Relaxed structures: C2/c LuNbO4(110) on P42/mnm ZnF2(100)

2 cells of LuNbO4(110) on 4 of ZnF2(100), with [1-10] along [001]; the film is strained by +2.0% and −3.5% in the plane and +0.9% along its normal. The learned potential PET-MAD placed the film on the substrate, for up to three pairs of terminations. DFT then relaxed up to 6 Å on each side of the interface, with the rest of the substrate held and the rest of the film rigid, and the same atoms of each slab alone.

The interface (64 F, 16 Lu, 16 Nb, 64 O and 32 Zn atoms), relaxed in r2SCAN+rVV10:
192
Lattice="-6.264 0 0 -3.132 -9.3659 0 0 0 51.2" pbc="T T F"
F -6.267 -7.641 6.81
F -3.135 -7.641 6.81
F -6.267 -2.958 6.81
F -3.135 -2.958 6.81
Zn -7.832 -7.06 7.784
Zn -4.7 -7.06 7.784
Zn -4.7 -2.377 7.784
Zn -1.568 -2.377 7.784
F -6.265 -5.996 8.66
F -3.133 -5.996 8.66
F -6.265 -1.313 8.66
F -3.133 -1.313 8.66
F -7.829 -8.393 9.274
F -4.697 -8.393 9.274
F -4.697 -3.709 9.274
F -1.565 -3.709 9.274
Zn -6.263 -9.36 10.159
Zn -3.131 -9.36 10.159
Zn -6.263 -4.677 10.159
Zn -3.131 -4.677 10.159
F -7.829 -5.619 11.062
F -4.696 -5.619 11.062
F -4.696 -0.935 11.062
F -1.564 -0.935 11.062
F -6.264 -7.956 11.597
F -3.132 -7.956 11.597
F -6.264 -3.273 11.597
F -3.132 -3.273 11.597
Zn -7.83 -7.024 12.503
Zn -4.698 -7.024 12.503
Zn -4.698 -2.341 12.503
Zn -1.566 -2.341 12.503
F -6.264 -6.101 13.427
F -3.132 -6.101 13.427
F -6.264 -1.418 13.427
F -3.132 -1.418 13.427
F -7.83 -8.443 13.921
F -4.698 -8.443 13.921
F -4.698 -3.76 13.921
F -1.566 -3.76 13.921
Zn -6.264 -4.683 14.845
Zn -3.132 -4.683 14.845
Zn -3.132 0 14.845
Zn 0 0 14.845
F -7.83 -5.606 15.768
F -4.698 -5.606 15.768
F -4.698 -0.923 15.768
F -1.566 -0.923 15.768
F -6.264 -7.948 16.263
F -3.132 -7.948 16.263
F -6.264 -3.265 16.263
F -3.132 -3.265 16.263
Zn -7.83 -7.024 17.186
Zn -4.698 -7.024 17.186
Zn -4.698 -2.341 17.186
Zn -1.566 -2.341 17.186
F -6.264 -6.101 18.11
F -3.132 -6.101 18.11
F -6.264 -1.418 18.11
F -3.132 -1.418 18.11
F -7.83 -8.443 18.604
F -4.698 -8.443 18.604
F -4.698 -3.76 18.604
F -1.566 -3.76 18.604
Zn -6.264 -4.683 19.528
Zn -3.132 -4.683 19.528
Zn -3.132 0 19.528
Zn 0 0 19.528
F -7.825 -5.662 20.377
F -4.69 -5.642 20.394
F -4.684 -0.973 20.381
F -1.595 -0.962 20.407
F -6.258 -7.977 21.003
F -3.134 -8.034 21.047
F -6.29 -3.336 21.014
F -3.107 -3.305 21.014
Zn -4.696 -2.341 21.842
Zn -7.782 -7.004 21.875
Zn -4.694 -6.981 21.885
Zn -1.617 -2.318 21.908
F -6.283 -1.311 22.515
F -3.074 -5.979 22.592
F -6.225 -5.928 22.695
F -3.209 -1.286 22.799
F -7.903 -8.326 23.434
F -4.82 -8.256 23.444
F -4.569 -3.632 23.358
F -1.492 -3.579 23.526
Zn -3.268 -9.331 23.915
Zn -3.005 -4.676 24.121
Zn -6.068 -4.687 24.303
Zn -3.289 -0.059 24.457
F -7.731 -5.842 24.824
F -1.537 -1.057 24.813
F -4.391 -5.761 24.895
F -5.252 -1.135 25.017
O -5.74 -3.944 26.071
O -6.882 -8.633 26.169
Lu -6.661 -1.919 26.593
Lu -8.171 -6.713 26.741
O -2.798 -4.69 27.015
O -2.61 -2.118 26.962
O -4.023 -6.881 27.144
Nb -4.884 -5.176 27.325
O -1.23 -0.047 27.312
Nb -3.35 -0.503 27.6
O -6.505 -6.005 27.84
O -5.035 -1.28 27.881
O -6.886 -3.044 28.422
O -8.292 -7.896 28.483
Nb -2.354 -3.656 28.632
Nb -3.834 -8.35 28.809
O -4.533 -4.253 28.931
O -6.014 -8.969 29.226
O -3.128 -2.204 29.595
O -4.646 -6.917 29.733
O -2.075 -5.091 29.808
Lu -6.86 -6.959 29.927
Lu -5.363 -2.262 29.896
O -0.412 -0.411 29.995
O -8.677 -7.42 31.12
O -7.154 -2.781 31.099
Lu -3.799 -5.547 31.173
Lu -2.251 -0.871 31.157
O -6.088 -5.677 31.543
O -4.519 -1.016 31.561
O -6.29 -8.238 31.843
O -4.724 -3.555 31.843
Nb -8.457 -8.815 32.325
Nb -6.891 -4.131 32.325
O -2.328 -4.767 32.662
O -0.761 -0.084 32.662
O -4.081 -6.609 33.072
O -2.515 -1.926 33.072
Nb -5.784 -7.236 33.409
Nb -4.218 -2.553 33.409
O -7.952 -7.818 33.893
O -6.386 -3.135 33.893
O -6.584 -5.687 34.201
O -5.018 -1.004 34.201
O -5.541 -8.593 34.647
Lu -2.6 -5.836 34.59
O -3.975 -3.91 34.647
Lu -1.034 -1.153 34.59
Lu -7.349 -9.075 35.83
O -4.41 -6.319 35.77
Lu -5.783 -4.393 35.83
O -2.844 -1.636 35.77
O -3.366 -9.226 36.226
O -1.8 -4.543 36.226
O -8.261 -7.096 36.528
O -6.695 -2.413 36.528
Nb -4.164 -7.673 37.01
Nb -2.598 -2.99 37.01
O -5.865 -8.308 37.347
O -4.299 -3.625 37.347
O -6.053 -5.467 37.758
O -4.487 -0.784 37.758
Nb -7.755 -6.094 38.094
Nb -6.189 -1.411 38.094
O -3.659 -6.676 38.578
O -2.093 -1.993 38.578
O -3.857 -9.228 38.886
O -2.291 -4.545 38.886
Lu -6.129 -9.347 39.282
O -7.52 -7.479 39.288
Lu -4.563 -4.664 39.282
O -5.954 -2.796 39.288
Lu -3.064 -7.953 40.534
O -6.355 -5.161 40.517
Lu -1.498 -3.27 40.534
O -4.789 -0.478 40.517
O -5.299 -8.04 40.872
O -3.733 -3.357 40.872
O -3.906 -5.968 41.394
O -2.34 -1.285 41.394
Nb -5.999 -6.498 41.753
Nb -4.433 -1.815 41.753
O -7.764 -7.12 41.952
O -6.198 -2.437 41.952
O -3.378 -8.885 42.596
O -1.812 -4.202 42.596
Nb -3.481 -4.992 43.036
Nb -1.915 -0.309 43.036
O -5.607 -5.435 43.291
O -4.041 -0.752 43.291
O -5.837 -8.044 43.646
O -4.271 -3.361 43.646
Lu -8.024 -8.088 43.733
Lu -6.458 -3.405 43.733
O -2.851 -6.205 44.272
O -1.285 -1.522 44.272

The strained slab of C2/c LuNbO4(110) alone (16 Lu, 16 Nb and 64 O atoms), relaxed in r2SCAN+rVV10:
96
Lattice="-6.264 0 0 -3.132 -9.3659 0 0 0 32" pbc="T T F"
O -7.065 -8.676 7.025
O -5.499 -3.993 7.025
Lu -8.181 -6.795 7.537
Lu -6.615 -2.112 7.537
O -4.083 -6.857 7.635
O -2.517 -2.174 7.635
O -2.758 -4.78 7.976
O -1.192 -0.097 7.976
Nb -4.884 -5.217 8.255
Nb -3.318 -0.534 8.255
O -6.565 -6.014 8.652
O -4.999 -1.331 8.652
O -8.423 -7.764 9.303
O -6.857 -3.081 9.303
Nb -3.93 -8.38 9.504
Nb -2.364 -3.697 9.504
O -6.027 -8.905 9.881
O -4.461 -4.222 9.881
O -4.643 -6.82 10.355
O -3.077 -2.138 10.355
Lu -6.873 -6.937 10.706
O -2.006 -5.052 10.728
Lu -5.307 -2.254 10.706
O -0.439 -0.369 10.728
O -8.687 -7.408 11.923
Lu -3.804 -5.54 11.947
O -7.121 -2.724 11.923
Lu -2.238 -0.857 11.947
O -6.067 -5.673 12.335
O -4.501 -0.99 12.335
O -6.278 -8.22 12.631
O -4.712 -3.537 12.631
Nb -8.445 -8.797 13.113
Nb -6.879 -4.114 13.113
O -2.316 -4.75 13.45
O -0.75 -0.067 13.45
O -4.07 -6.592 13.861
O -2.504 -1.909 13.861
Nb -5.772 -7.219 14.197
Nb -4.206 -2.536 14.197
O -7.94 -7.801 14.681
O -6.374 -3.118 14.681
O -6.572 -5.67 14.989
O -5.006 -0.987 14.989
O -5.53 -8.576 15.435
Lu -2.588 -5.819 15.379
O -3.964 -3.893 15.435
Lu -1.022 -1.136 15.379
Lu -7.338 -9.058 16.618
O -4.399 -6.302 16.558
Lu -5.772 -4.375 16.618
O -2.833 -1.619 16.558
O -3.355 -9.208 17.014
O -1.789 -4.525 17.014
O -8.249 -7.079 17.316
O -6.683 -2.396 17.316
Nb -4.152 -7.655 17.799
Nb -2.586 -2.973 17.799
O -5.853 -8.291 18.136
O -4.287 -3.608 18.136
O -6.041 -5.45 18.546
O -4.475 -0.767 18.546
Nb -7.743 -6.077 18.883
Nb -6.177 -1.394 18.883
O -3.648 -6.659 19.367
O -2.082 -1.976 19.367
O -3.845 -9.211 19.674
O -2.279 -4.528 19.674
Lu -6.117 -9.33 20.071
O -7.508 -7.462 20.076
Lu -4.551 -4.647 20.071
O -5.942 -2.779 20.076
Lu -3.052 -7.936 21.322
O -6.343 -5.144 21.305
Lu -1.486 -3.253 21.322
O -4.777 -0.461 21.305
O -5.287 -8.023 21.66
O -3.721 -3.34 21.66
O -3.894 -5.951 22.183
O -2.328 -1.268 22.183
Nb -5.988 -6.481 22.541
Nb -4.422 -1.798 22.541
O -7.753 -7.103 22.74
O -6.187 -2.42 22.74
O -3.367 -8.867 23.384
O -1.801 -4.184 23.384
Nb -3.469 -4.975 23.824
Nb -1.903 -0.292 23.824
O -5.596 -5.418 24.079
O -4.03 -0.735 24.079
O -5.825 -8.026 24.434
O -4.259 -3.344 24.434
Lu -8.013 -8.071 24.521
Lu -6.447 -3.388 24.521
O -2.84 -6.188 25.061
O -1.274 -1.505 25.061
